Relaxed structures from a DFT study of these cases:
- Cu on Si's site in Mo3Si (Pm-3n)
- Cu on Mo's site in Mo3Si (Pm-3n)

They can include metastable forms and reference structures, such as a clean host or a free molecule. Learned potentials proposed many of the starting structures, and made any amorphous part.

A periodic cell (CuMo162Si53), relaxed in r2SCAN:
216
Lattice="14.6531 0 0 0 14.6531 0 0 0 14.6531" pbc="T T T"
Cu 0 0 0
Si 4.866 0 0
Si 9.787 0 0
Mo 1.225 2.443 0
Mo 3.66 2.448 0
Mo 6.105 2.439 0
Mo 8.548 2.439 0
Mo 10.993 2.448 0
Mo 13.428 2.443 0
Si 0 4.866 0
Si 4.885 4.884 0
Si 9.768 4.884 0
Mo 1.22 7.327 0
Mo 3.663 7.327 0
Mo 6.106 7.327 0
Mo 8.547 7.327 0
Mo 10.99 7.327 0
Mo 13.433 7.327 0
Si 0 9.787 0
Si 4.885 9.769 0
Si 9.768 9.769 0
Mo 1.225 12.211 0
Mo 3.66 12.205 0
Mo 6.105 12.214 0
Mo 8.548 12.214 0
Mo 10.993 12.205 0
Mo 13.428 12.211 0
Mo 2.443 0 1.225
Mo 7.327 0 1.22
Mo 12.211 0 1.225
Mo 2.443 4.887 1.221
Mo 7.327 4.884 1.221
Mo 12.21 4.887 1.221
Mo 2.443 9.766 1.221
Mo 7.327 9.769 1.221
Mo 12.21 9.766 1.221
Mo 0 1.225 2.443
Mo 4.887 1.221 2.443
Mo 9.766 1.221 2.443
Si 2.441 2.441 2.441
Si 7.327 2.443 2.441
Si 12.212 2.441 2.441
Mo 0 3.66 2.448
Mo 4.885 3.664 2.442
Mo 9.768 3.664 2.442
Mo 0 6.105 2.439
Mo 4.884 6.106 2.442
Mo 9.769 6.106 2.442
Si 2.441 7.327 2.443
Si 7.327 7.327 2.442
Si 12.212 7.327 2.443
Mo 0 8.548 2.439
Mo 4.884 8.547 2.442
Mo 9.769 8.547 2.442
Mo 0 10.993 2.448
Mo 4.885 10.989 2.442
Mo 9.768 10.989 2.442
Si 2.441 12.212 2.441
Si 7.327 12.211 2.441
Si 12.212 12.212 2.441
Mo 0 13.428 2.443
Mo 4.887 13.432 2.443
Mo 9.766 13.432 2.443
Mo 2.448 0 3.66
Mo 7.327 0 3.663
Mo 12.205 0 3.66
Mo 2.442 4.885 3.664
Mo 7.327 4.885 3.664
Mo 12.211 4.885 3.664
Mo 2.442 9.768 3.664
Mo 7.327 9.768 3.664
Mo 12.211 9.768 3.664
Si 0 0 4.866
Si 4.884 0 4.885
Si 9.769 0 4.885
Mo 1.221 2.443 4.887
Mo 3.664 2.442 4.885
Mo 6.106 2.442 4.884
Mo 8.547 2.442 4.884
Mo 10.989 2.442 4.885
Mo 13.432 2.443 4.887
Si 0 4.885 4.884
Si 4.884 4.884 4.884
Si 9.769 4.884 4.884
Mo 1.221 7.327 4.884
Mo 3.664 7.327 4.885
Mo 6.105 7.327 4.884
Mo 8.548 7.327 4.884
Mo 10.99 7.327 4.885
Mo 13.432 7.327 4.884
Si 0 9.768 4.884
Si 4.884 9.769 4.884
Si 9.769 9.769 4.884
Mo 1.221 12.21 4.887
Mo 3.664 12.211 4.885
Mo 6.106 12.211 4.884
Mo 8.547 12.211 4.884
Mo 10.989 12.211 4.885
Mo 13.432 12.21 4.887
Mo 2.439 0 6.105
Mo 7.327 0 6.106
Mo 12.214 0 6.105
Mo 2.442 4.884 6.106
Mo 7.327 4.884 6.105
Mo 12.211 4.884 6.106
Mo 2.442 9.769 6.106
Mo 7.327 9.769 6.105
Mo 12.211 9.769 6.106
Mo 0 1.22 7.327
Mo 4.884 1.221 7.327
Mo 9.769 1.221 7.327
Si 2.443 2.441 7.327
Si 7.327 2.442 7.327
Si 12.211 2.441 7.327
Mo 0 3.663 7.327
Mo 4.885 3.664 7.327
Mo 9.768 3.664 7.327
Mo 0 6.106 7.327
Mo 4.884 6.105 7.327
Mo 9.769 6.105 7.327
Si 2.442 7.327 7.327
Si 7.327 7.327 7.327
Si 12.211 7.327 7.327
Mo 0 8.547 7.327
Mo 4.884 8.548 7.327
Mo 9.769 8.548 7.327
Mo 0 10.99 7.327
Mo 4.885 10.99 7.327
Mo 9.768 10.99 7.327
Si 2.443 12.212 7.327
Si 7.327 12.211 7.327
Si 12.211 12.212 7.327
Mo 0 13.433 7.327
Mo 4.884 13.432 7.327
Mo 9.769 13.432 7.327
Mo 2.439 0 8.548
Mo 7.327 0 8.547
Mo 12.214 0 8.548
Mo 2.442 4.884 8.547
Mo 7.327 4.884 8.548
Mo 12.211 4.884 8.547
Mo 2.442 9.769 8.547
Mo 7.327 9.769 8.548
Mo 12.211 9.769 8.547
Si 0 0 9.787
Si 4.884 0 9.768
Si 9.769 0 9.768
Mo 1.221 2.443 9.766
Mo 3.664 2.442 9.768
Mo 6.106 2.442 9.769
Mo 8.547 2.442 9.769
Mo 10.989 2.442 9.768
Mo 13.432 2.443 9.766
Si 0 4.885 9.769
Si 4.884 4.884 9.769
Si 9.769 4.884 9.769
Mo 1.221 7.327 9.769
Mo 3.664 7.327 9.768
Mo 6.105 7.327 9.769
Mo 8.548 7.327 9.769
Mo 10.99 7.327 9.768
Mo 13.432 7.327 9.769
Si 0 9.768 9.769
Si 4.884 9.769 9.769
Si 9.769 9.769 9.769
Mo 1.221 12.21 9.766
Mo 3.664 12.211 9.768
Mo 6.106 12.211 9.769
Mo 8.547 12.211 9.769
Mo 10.989 12.211 9.768
Mo 13.432 12.21 9.766
Mo 2.448 0 10.993
Mo 7.327 0 10.99
Mo 12.205 0 10.993
Mo 2.442 4.885 10.989
Mo 7.327 4.885 10.99
Mo 12.211 4.885 10.989
Mo 2.442 9.768 10.989
Mo 7.327 9.768 10.99
Mo 12.211 9.768 10.989
Mo 0 1.225 12.211
Mo 4.887 1.221 12.21
Mo 9.766 1.221 12.21
Si 2.441 2.441 12.212
Si 7.327 2.443 12.212
Si 12.212 2.441 12.212
Mo 0 3.66 12.205
Mo 4.885 3.664 12.211
Mo 9.768 3.664 12.211
Mo 0 6.105 12.214
Mo 4.884 6.106 12.211
Mo 9.769 6.106 12.211
Si 2.441 7.327 12.211
Si 7.327 7.327 12.211
Si 12.212 7.327 12.211
Mo 0 8.548 12.214
Mo 4.884 8.547 12.211
Mo 9.769 8.547 12.211
Mo 0 10.993 12.205
Mo 4.885 10.989 12.211
Mo 9.768 10.989 12.211
Si 2.441 12.212 12.212
Si 7.327 12.211 12.212
Si 12.212 12.212 12.212
Mo 0 13.428 12.211
Mo 4.887 13.432 12.21
Mo 9.766 13.432 12.21
Mo 2.443 0 13.428
Mo 7.327 0 13.433
Mo 12.211 0 13.428
Mo 2.443 4.887 13.432
Mo 7.327 4.884 13.432
Mo 12.21 4.887 13.432
Mo 2.443 9.766 13.432
Mo 7.327 9.769 13.432
Mo 12.21 9.766 13.432

A periodic cell (CuMo161Si54), relaxed in r2SCAN:
216
Lattice="14.6531 0 0 0 14.6531 0 0 0 14.6531" pbc="T T T"
Si 9.769 0 0.001
Mo 1.218 2.447 0.005
Mo 3.666 2.447 0.005
Mo 8.547 2.44 0.003
Mo 10.991 2.44 0.003
Si -0.001 4.885 -0.001
Si 4.885 4.885 -0.001
Si 9.769 4.883 0.001
Mo 1.223 7.327 0.001
Mo 3.662 7.327 0.001
Mo 6.105 7.327 0.003
Mo 8.548 7.327 0.001
Mo 10.99 7.327 0.001
Mo 13.432 7.327 0.003
Si -0.001 9.768 -0.001
Si 4.885 9.768 -0.001
Si 9.769 9.77 0.001
Mo 1.218 12.206 0.005
Mo 3.666 12.206 0.005
Mo 8.547 12.213 0.003
Mo 10.991 12.213 0.003
Mo 2.442 0 1.204
Mo 7.325 0 1.223
Mo 12.213 0 1.223
Mo 2.442 4.874 1.221
Mo 7.325 4.883 1.222
Mo 12.212 4.883 1.222
Mo 2.442 9.779 1.221
Mo 7.325 9.77 1.222
Mo 12.212 9.77 1.222
Mo 0.009 1.221 2.432
Mo 4.875 1.221 2.432
Mo 9.769 1.22 2.447
Si 7.321 2.441 2.445
Si 12.216 2.441 2.445
Mo 0.004 3.667 2.441
Mo 4.88 3.667 2.441
Mo 9.769 3.662 2.442
Mo 0 6.105 2.443
Mo 4.884 6.105 2.443
Mo 9.769 6.105 2.443
Si 2.442 7.327 2.439
Si 7.326 7.327 2.443
Si 12.211 7.327 2.443
Mo 0 8.548 2.443
Mo 4.884 8.548 2.443
Mo 9.769 8.548 2.443
Mo 0.004 10.986 2.441
Mo 4.88 10.986 2.441
Mo 9.769 10.991 2.442
Si 7.321 12.212 2.445
Si 12.216 12.212 2.445
Mo 0.009 13.432 2.432
Mo 4.875 13.432 2.432
Mo 9.769 13.433 2.447
Si 2.442 2.397 2.458
Si 2.442 12.256 2.458
Cu 2.442 0 3.663
Mo 7.317 0 3.663
Mo 12.221 0 3.663
Mo 2.442 4.875 3.664
Mo 7.325 4.883 3.663
Mo 12.212 4.883 3.663
Mo 2.442 9.778 3.664
Mo 7.325 9.77 3.663
Mo 12.212 9.77 3.663
Si 0.045 0 4.868
Si 4.839 0 4.868
Si 9.769 0 4.887
Mo 1.221 2.433 4.894
Mo 3.663 2.433 4.894
Mo 6.109 2.438 4.886
Mo 8.547 2.442 4.884
Mo 10.991 2.442 4.884
Mo 13.428 2.438 4.886
Si 0.001 4.879 4.882
Si 4.883 4.879 4.882
Si 9.769 4.884 4.883
Mo 1.222 7.327 4.88
Mo 3.662 7.327 4.88
Mo 6.104 7.327 4.884
Mo 8.547 7.327 4.884
Mo 10.99 7.327 4.884
Mo 13.433 7.327 4.884
Si 0.001 9.774 4.882
Si 4.883 9.774 4.882
Si 9.769 9.769 4.883
Mo 1.221 12.22 4.894
Mo 3.663 12.22 4.894
Mo 6.109 12.215 4.886
Mo 8.547 12.211 4.884
Mo 10.991 12.211 4.884
Mo 13.428 12.215 4.886
Mo 2.442 0 6.123
Mo 7.316 0 6.105
Mo 12.221 0 6.105
Mo 2.442 4.883 6.103
Mo 7.325 4.883 6.105
Mo 12.212 4.883 6.105
Mo 2.442 9.77 6.103
Mo 7.325 9.77 6.105
Mo 12.212 9.77 6.105
Mo 4.889 1.224 7.322
Mo 9.769 1.22 7.326
Mo 14.648 1.224 7.322
Si 2.442 2.439 7.329
Si 7.328 2.443 7.328
Si 12.21 2.443 7.328
Mo 0 3.663 7.328
Mo 4.884 3.663 7.328
Mo 9.769 3.663 7.323
Mo 0.002 6.105 7.324
Mo 4.882 6.105 7.324
Mo 9.769 6.105 7.326
Si 2.442 7.327 7.325
Si 7.325 7.327 7.325
Si 12.212 7.327 7.325
Mo 0.002 8.548 7.324
Mo 4.882 8.548 7.324
Mo 9.769 8.548 7.326
Mo 0 10.99 7.328
Mo 4.884 10.99 7.328
Mo 9.769 10.99 7.323
Si 2.442 12.214 7.329
Si 7.328 12.21 7.328
Si 12.21 12.21 7.328
Mo 4.889 13.429 7.322
Mo 9.769 13.434 7.326
Mo 14.648 13.429 7.322
Mo 2.442 0 8.537
Mo 7.329 0 8.546
Mo 12.208 0 8.546
Mo 2.442 4.882 8.547
Mo 7.327 4.885 8.547
Mo 12.211 4.885 8.547
Mo 2.442 9.771 8.547
Mo 7.327 9.768 8.547
Mo 12.211 9.768 8.547
Si 0.002 0 9.761
Si 4.882 0 9.761
Si 9.769 0 9.769
Mo 1.221 2.439 9.769
Mo 3.663 2.439 9.769
Mo 6.105 2.441 9.769
Mo 8.548 2.442 9.768
Mo 10.99 2.442 9.768
Mo 13.432 2.441 9.769
Si 0 4.884 9.769
Si 4.885 4.884 9.769
Si 9.769 4.883 9.768
Mo 1.221 7.327 9.769
Mo 3.663 7.327 9.769
Mo 6.105 7.327 9.767
Mo 8.548 7.327 9.769
Mo 10.99 7.327 9.769
Mo 13.432 7.327 9.767
Si 0 9.769 9.769
Si 4.885 9.769 9.769
Si 9.769 9.77 9.768
Mo 1.221 12.214 9.769
Mo 3.663 12.214 9.769
Mo 6.105 12.212 9.769
Mo 8.548 12.211 9.768
Mo 10.99 12.211 9.768
Mo 13.432 12.212 9.769
Mo 2.442 0 10.99
Mo 7.327 0 10.991
Mo 12.211 0 10.991
Mo 2.442 4.884 10.988
Mo 7.327 4.885 10.99
Mo 12.21 4.885 10.99
Mo 2.442 9.769 10.988
Mo 7.327 9.768 10.99
Mo 12.21 9.768 10.99
Mo 0.003 1.221 12.211
Mo 4.881 1.221 12.211
Mo 9.769 1.221 12.211
Si 2.442 2.44 12.219
Si 7.326 2.442 12.211
Si 12.212 2.442 12.211
Mo 0.001 3.663 12.211
Mo 4.883 3.663 12.211
Mo 9.769 3.663 12.212
Mo 0 6.105 12.211
Mo 4.884 6.105 12.211
Mo 9.769 6.106 12.21
Si 2.442 7.327 12.211
Si 7.325 7.327 12.211
Si 12.212 7.327 12.211
Mo 0 8.548 12.211
Mo 4.884 8.548 12.211
Mo 9.769 8.548 12.21
Mo 0.001 10.99 12.211
Mo 4.883 10.99 12.211
Mo 9.769 10.99 12.212
Si 2.442 12.213 12.219
Si 7.326 12.211 12.211
Si 12.212 12.211 12.211
Mo 0.003 13.432 12.211
Mo 4.881 13.432 12.211
Mo 9.769 13.432 12.211
Mo 2.442 0 13.442
Mo 7.324 0 13.432
Mo 12.214 0 13.432
Mo 2.442 4.887 13.433
Mo 7.328 4.885 13.433
Mo 12.21 4.885 13.433
Mo 2.442 9.766 13.433
Mo 7.328 9.768 13.433
Mo 12.21 9.768 13.433
Si 0.004 0 14.65
Si 4.881 0 14.65
Mo 6.105 2.442 14.651
Mo 13.432 2.442 14.651
Mo 6.105 12.211 14.651
Mo 13.432 12.211 14.651
